Relaxed surfaces of WAl3 (C2/m)

Miller indices refer to the conventional cell with roughly a = 9.2 Å, b = 3.6 Å, c = 29.2 Å, beta = 96.1°. A slab's termination, or an adsorbate's site, needn't be the most stable one. Unless it was free, the lattice is the bulk crystal's, which may come from another functional.

A (001) slab with CO added as an adsorbate (72 Al, 1 C, 1 O and 24 W atoms), relaxed in r2SCAN with the first 48 atoms held:
98
Lattice="-5.4711 4.5721 0 -5.4711 -4.5721 0 0 0 42.5072" pbc="T T F"
Al -7.295 -0.327 6.202
Al -3.647 -0.327 6.202
Al -5.471 4.245 6.202
Al -5.471 -2.261 6.899
Al -7.295 2.311 6.899
Al -3.647 2.311 6.899
Al -9.119 0.414 8.014
Al -5.471 0.414 8.014
Al -1.824 0.414 8.014
W -7.295 -1.46 8.754
W -3.647 -1.46 8.754
W -5.471 3.112 8.754
Al -5.471 -3.275 9.741
Al -7.295 1.297 9.741
Al -3.647 1.297 9.741
Al -9.119 -0.674 10.601
Al -5.471 -0.674 10.601
Al -1.824 -0.674 10.601
W -7.295 -2.509 11.698
W -3.647 -2.509 11.698
W -5.471 2.064 11.698
Al -5.471 -4.371 12.374
Al -7.295 0.201 12.374
Al -3.647 0.201 12.374
Al -5.471 -1.686 13.308
Al -7.295 2.886 13.308
Al -3.647 2.886 13.308
Al -9.119 0.943 14.198
Al -5.471 0.943 14.198
Al -1.824 0.943 14.198
W -7.295 -0.961 15.079
W -3.647 -0.961 15.079
W -5.471 3.611 15.079
Al -5.471 -2.871 15.971
Al -7.295 1.701 15.971
Al -3.647 1.701 15.971
Al -9.119 -0.261 16.856
Al -5.471 -0.261 16.856
Al -1.824 -0.261 16.856
Al -7.295 -2.13 17.807
Al -3.647 -2.13 17.807
Al -5.471 2.442 17.807
W -5.471 -4.008 18.453
W -7.295 0.564 18.453
W -3.647 0.564 18.453
Al -9.119 -1.296 19.584
Al -5.471 -1.296 19.584
Al -1.824 -1.296 19.584
Al -9.119 1.296 20.425
Al -5.471 1.296 20.425
Al -1.824 1.296 20.425
W -7.295 -0.563 21.555
W -3.647 -0.563 21.554
W -5.471 4.009 21.554
Al -5.47 -2.442 22.203
Al -7.295 2.131 22.202
Al -3.649 2.13 22.203
Al -9.118 0.26 23.151
Al -5.472 0.26 23.151
Al -1.824 0.259 23.153
Al -7.295 -1.699 24.035
Al -3.646 -1.699 24.04
Al -5.473 2.873 24.039
W -5.468 -3.61 24.924
W -7.295 0.964 24.927
W -3.652 0.961 24.924
Al -9.118 -0.945 25.808
Al -5.473 -0.945 25.808
Al -1.823 -0.946 25.82
Al -7.296 -2.9 26.674
Al -3.641 -2.904 26.703
Al -5.478 1.667 26.702
Al -5.453 4.368 27.647
Al -7.297 -0.207 27.656
Al -3.663 -0.208 27.65
W -5.481 -2.09 28.284
W -7.291 2.489 28.316
W -3.641 2.485 28.281
Al -1.821 0.692 29.336
Al -9.09 0.641 29.475
Al -5.502 0.628 29.462
Al -3.739 -1.363 30.245
Al -5.37 3.204 30.244
Al -7.284 -1.368 30.3
W -3.698 1.359 31.345
W -5.418 -3.212 31.42
W -7.29 1.429 31.461
Al -1.819 -0.403 31.644
Al -9.093 -0.535 32.044
Al -5.485 -0.6 32.105
Al -7.395 -2.39 33.165
C -1.958 -1.614 33.204
Al -5.367 1.679 33.313
Al -3.66 -2.786 33.441
Al -3.269 0.008 33.748
Al -0.404 0.222 33.824
Al -7.333 -0.031 34.087
O -6.234 3.021 34.169

A (001) slab with CO added as an adsorbate (72 Al, 1 C, 1 O and 24 W atoms), relaxed in r2SCAN with the first 48 atoms held:
98
Lattice="-5.4711 4.5721 0 -5.4711 -4.5721 0 0 0 42.5072" pbc="T T F"
Al -7.295 -0.327 6.202
Al -3.647 -0.327 6.202
Al -5.471 4.245 6.202
Al -5.471 -2.261 6.899
Al -7.295 2.311 6.899
Al -3.647 2.311 6.899
Al -9.119 0.414 8.014
Al -5.471 0.414 8.014
Al -1.824 0.414 8.014
W -7.295 -1.46 8.754
W -3.647 -1.46 8.754
W -5.471 3.112 8.754
Al -5.471 -3.275 9.741
Al -7.295 1.297 9.741
Al -3.647 1.297 9.741
Al -9.119 -0.674 10.601
Al -5.471 -0.674 10.601
Al -1.824 -0.674 10.601
W -7.295 -2.509 11.698
W -3.647 -2.509 11.698
W -5.471 2.064 11.698
Al -5.471 -4.371 12.374
Al -7.295 0.201 12.374
Al -3.647 0.201 12.374
Al -5.471 -1.686 13.308
Al -7.295 2.886 13.308
Al -3.647 2.886 13.308
Al -9.119 0.943 14.198
Al -5.471 0.943 14.198
Al -1.824 0.943 14.198
W -7.295 -0.961 15.079
W -3.647 -0.961 15.079
W -5.471 3.611 15.079
Al -5.471 -2.871 15.971
Al -7.295 1.701 15.971
Al -3.647 1.701 15.971
Al -9.119 -0.261 16.856
Al -5.471 -0.261 16.856
Al -1.824 -0.261 16.856
Al -7.295 -2.13 17.807
Al -3.647 -2.13 17.807
Al -5.471 2.442 17.807
W -5.471 -4.008 18.453
W -7.295 0.564 18.453
W -3.647 0.564 18.453
Al -9.119 -1.296 19.584
Al -5.471 -1.296 19.584
Al -1.824 -1.296 19.584
Al -9.119 1.296 20.425
Al -5.471 1.296 20.425
Al -1.824 1.296 20.424
W -7.295 -0.564 21.554
W -3.647 -0.564 21.553
W -5.471 4.008 21.553
Al -5.471 -2.443 22.202
Al -7.295 2.129 22.202
Al -3.647 2.13 22.202
Al -9.119 0.258 23.151
Al -5.471 0.257 23.152
Al -1.824 0.259 23.15
Al -7.295 -1.702 24.038
Al -3.648 -1.702 24.036
Al -5.472 2.87 24.036
W -5.472 -3.612 24.924
W -7.295 0.959 24.925
W -3.647 0.96 24.923
Al -9.121 -0.947 25.81
Al -5.469 -0.944 25.81
Al -1.824 -0.948 25.809
Al -7.296 -2.902 26.701
Al -3.645 -2.894 26.696
Al -5.474 1.679 26.698
Al -7.298 -0.209 27.634
Al -3.644 -0.203 27.648
Al -5.471 4.368 27.637
W -5.47 -2.069 28.292
W -7.296 2.496 28.324
W -3.651 2.499 28.299
Al -5.463 0.649 29.403
Al -1.798 0.648 29.427
Al -9.13 0.672 29.406
Al -7.272 -1.352 30.239
Al -3.632 -1.318 30.288
Al -5.481 3.252 30.278
W -5.45 -3.158 31.315
W -7.279 1.424 31.286
W -3.649 1.399 31.26
Al -9.082 -0.474 31.929
Al -5.478 -0.463 31.984
Al -1.818 -0.426 32.092
Al -7.349 -2.33 33.049
Al -3.645 -2.354 33.077
Al -5.427 2.26 33.071
Al -7.314 0.315 33.794
Al -5.297 -4.347 33.914
Al -3.725 0.341 33.895
C -1.91 0.794 34.556
O -0.956 0.556 35.379

A (001) slab with CO added as an adsorbate (72 Al, 1 C, 1 O and 24 W atoms), relaxed in r2SCAN with the first 48 atoms held:
98
Lattice="-5.4711 4.5721 0 -5.4711 -4.5721 0 0 0 42.5072" pbc="T T F"
Al -7.295 -0.327 6.202
Al -3.647 -0.327 6.202
Al -5.471 4.245 6.202
Al -5.471 -2.261 6.899
Al -7.295 2.311 6.899
Al -3.647 2.311 6.899
Al -9.119 0.414 8.014
Al -5.471 0.414 8.014
Al -1.824 0.414 8.014
W -7.295 -1.46 8.754
W -3.647 -1.46 8.754
W -5.471 3.112 8.754
Al -5.471 -3.275 9.741
Al -7.295 1.297 9.741
Al -3.647 1.297 9.741
Al -9.119 -0.674 10.601
Al -5.471 -0.674 10.601
Al -1.824 -0.674 10.601
W -7.295 -2.509 11.698
W -3.647 -2.509 11.698
W -5.471 2.064 11.698
Al -5.471 -4.371 12.374
Al -7.295 0.201 12.374
Al -3.647 0.201 12.374
Al -5.471 -1.686 13.308
Al -7.295 2.886 13.308
Al -3.647 2.886 13.308
Al -9.119 0.943 14.198
Al -5.471 0.943 14.198
Al -1.824 0.943 14.198
W -7.295 -0.961 15.079
W -3.647 -0.961 15.079
W -5.471 3.611 15.079
Al -5.471 -2.871 15.971
Al -7.295 1.701 15.971
Al -3.647 1.701 15.971
Al -9.119 -0.261 16.856
Al -5.471 -0.261 16.856
Al -1.824 -0.261 16.856
Al -7.295 -2.13 17.807
Al -3.647 -2.13 17.807
Al -5.471 2.442 17.807
W -5.471 -4.008 18.453
W -7.295 0.564 18.453
W -3.647 0.564 18.453
Al -9.119 -1.296 19.584
Al -5.471 -1.296 19.584
Al -1.824 -1.296 19.584
Al -9.119 1.296 20.424
Al -5.471 1.296 20.424
Al -1.824 1.296 20.424
W -7.295 -0.563 21.555
W -3.648 -0.563 21.554
W -5.471 4.008 21.552
Al -5.472 -2.443 22.201
Al -7.295 2.13 22.201
Al -3.648 2.13 22.201
Al -9.12 0.26 23.151
Al -5.471 0.259 23.153
Al -1.823 0.26 23.15
Al -7.295 -1.701 24.037
Al -3.648 -1.701 24.037
Al -5.472 2.872 24.036
W -5.472 -3.61 24.924
W -7.296 0.962 24.927
W -3.647 0.962 24.927
Al -9.121 -0.946 25.81
Al -5.472 -0.938 25.807
Al -1.822 -0.945 25.81
Al -7.3 -2.894 26.695
Al -3.643 -2.893 26.694
Al -5.472 1.689 26.701
Al -7.3 -0.203 27.64
Al -3.643 -0.203 27.64
Al -5.472 4.374 27.635
W -5.472 -2.066 28.266
W -7.294 2.499 28.323
W -3.65 2.499 28.323
Al -9.156 0.669 29.422
Al -5.471 0.653 29.4
Al -1.789 0.669 29.424
Al -7.257 -1.325 30.251
Al -3.686 -1.324 30.252
Al -5.472 3.259 30.29
W -7.289 1.433 31.266
W -3.656 1.433 31.268
W -5.471 -3.138 31.355
Al -9.078 -0.439 31.988
Al -5.473 -0.448 31.963
Al -1.864 -0.438 31.993
Al -7.326 -2.311 33.094
Al -3.615 -2.312 33.095
Al -5.475 2.21 33.115
Al -5.467 -4.346 33.78
Al -7.238 0.289 33.811
Al -3.711 0.29 33.809
C -5.537 -3.52 35.565
O -5.572 -3.126 36.636

A (001) slab (72 Al and 24 W atoms), relaxed in r2SCAN with the first 48 atoms held:
96
Lattice="-5.4711 4.5721 0 -5.4711 -4.5721 0 0 0 42.5072" pbc="T T F"
Al -7.295 -0.327 6.202
Al -3.647 -0.327 6.202
Al -5.471 4.245 6.202
Al -5.471 -2.261 6.899
Al -7.295 2.311 6.899
Al -3.647 2.311 6.899
Al -9.119 0.414 8.014
Al -5.471 0.414 8.014
Al -1.824 0.414 8.014
W -7.295 -1.46 8.754
W -3.647 -1.46 8.754
W -5.471 3.112 8.754
Al -5.471 -3.275 9.741
Al -7.295 1.297 9.741
Al -3.647 1.297 9.741
Al -9.119 -0.674 10.601
Al -5.471 -0.674 10.601
Al -1.824 -0.674 10.601
W -7.295 -2.509 11.698
W -3.647 -2.509 11.698
W -5.471 2.064 11.698
Al -5.471 -4.371 12.374
Al -7.295 0.201 12.374
Al -3.647 0.201 12.374
Al -5.471 -1.686 13.308
Al -7.295 2.886 13.308
Al -3.647 2.886 13.308
Al -9.119 0.943 14.198
Al -5.471 0.943 14.198
Al -1.824 0.943 14.198
W -7.295 -0.961 15.079
W -3.647 -0.961 15.079
W -5.471 3.611 15.079
Al -5.471 -2.871 15.971
Al -7.295 1.701 15.971
Al -3.647 1.701 15.971
Al -9.119 -0.261 16.856
Al -5.471 -0.261 16.856
Al -1.824 -0.261 16.856
Al -7.295 -2.13 17.807
Al -3.647 -2.13 17.807
Al -5.471 2.442 17.807
W -5.471 -4.008 18.453
W -7.295 0.564 18.453
W -3.647 0.564 18.453
Al -9.119 -1.296 19.584
Al -5.471 -1.296 19.584
Al -1.824 -1.296 19.584
Al -9.119 1.296 20.424
Al -5.471 1.296 20.424
Al -1.824 1.296 20.424
W -7.295 -0.563 21.555
W -3.647 -0.563 21.555
W -5.471 4.009 21.555
Al -5.471 -2.441 22.2
Al -7.295 2.131 22.2
Al -3.648 2.131 22.2
Al -9.119 0.262 23.152
Al -5.471 0.262 23.152
Al -1.824 0.262 23.152
Al -7.295 -1.701 24.037
Al -3.648 -1.701 24.037
Al -5.471 2.872 24.037
W -5.471 -3.61 24.929
W -7.295 0.962 24.929
W -3.648 0.962 24.929
Al -9.118 -0.94 25.81
Al -5.471 -0.94 25.81
Al -1.824 -0.942 25.81
Al -7.295 -2.887 26.698
Al -3.646 -2.885 26.701
Al -5.472 1.687 26.701
Al -7.295 -0.201 27.637
Al -3.647 -0.2 27.633
Al -5.472 4.373 27.633
W -5.471 -2.061 28.306
W -7.295 2.509 28.318
W -3.647 2.511 28.306
Al -9.128 0.674 29.407
Al -5.462 0.674 29.407
Al -1.824 0.678 29.408
Al -7.295 -1.296 30.265
Al -3.657 -1.295 30.268
Al -5.462 3.277 30.268
W -7.295 1.463 31.241
W -5.471 -3.11 31.261
W -3.647 1.462 31.261
Al -9.113 -0.411 31.996
Al -5.476 -0.411 31.996
Al -1.824 -0.413 31.987
Al -7.295 -2.306 33.111
Al -3.641 -2.31 33.107
Al -5.477 2.261 33.107
Al -5.475 -4.246 33.801
Al -7.294 0.336 33.811
Al -3.644 0.326 33.801
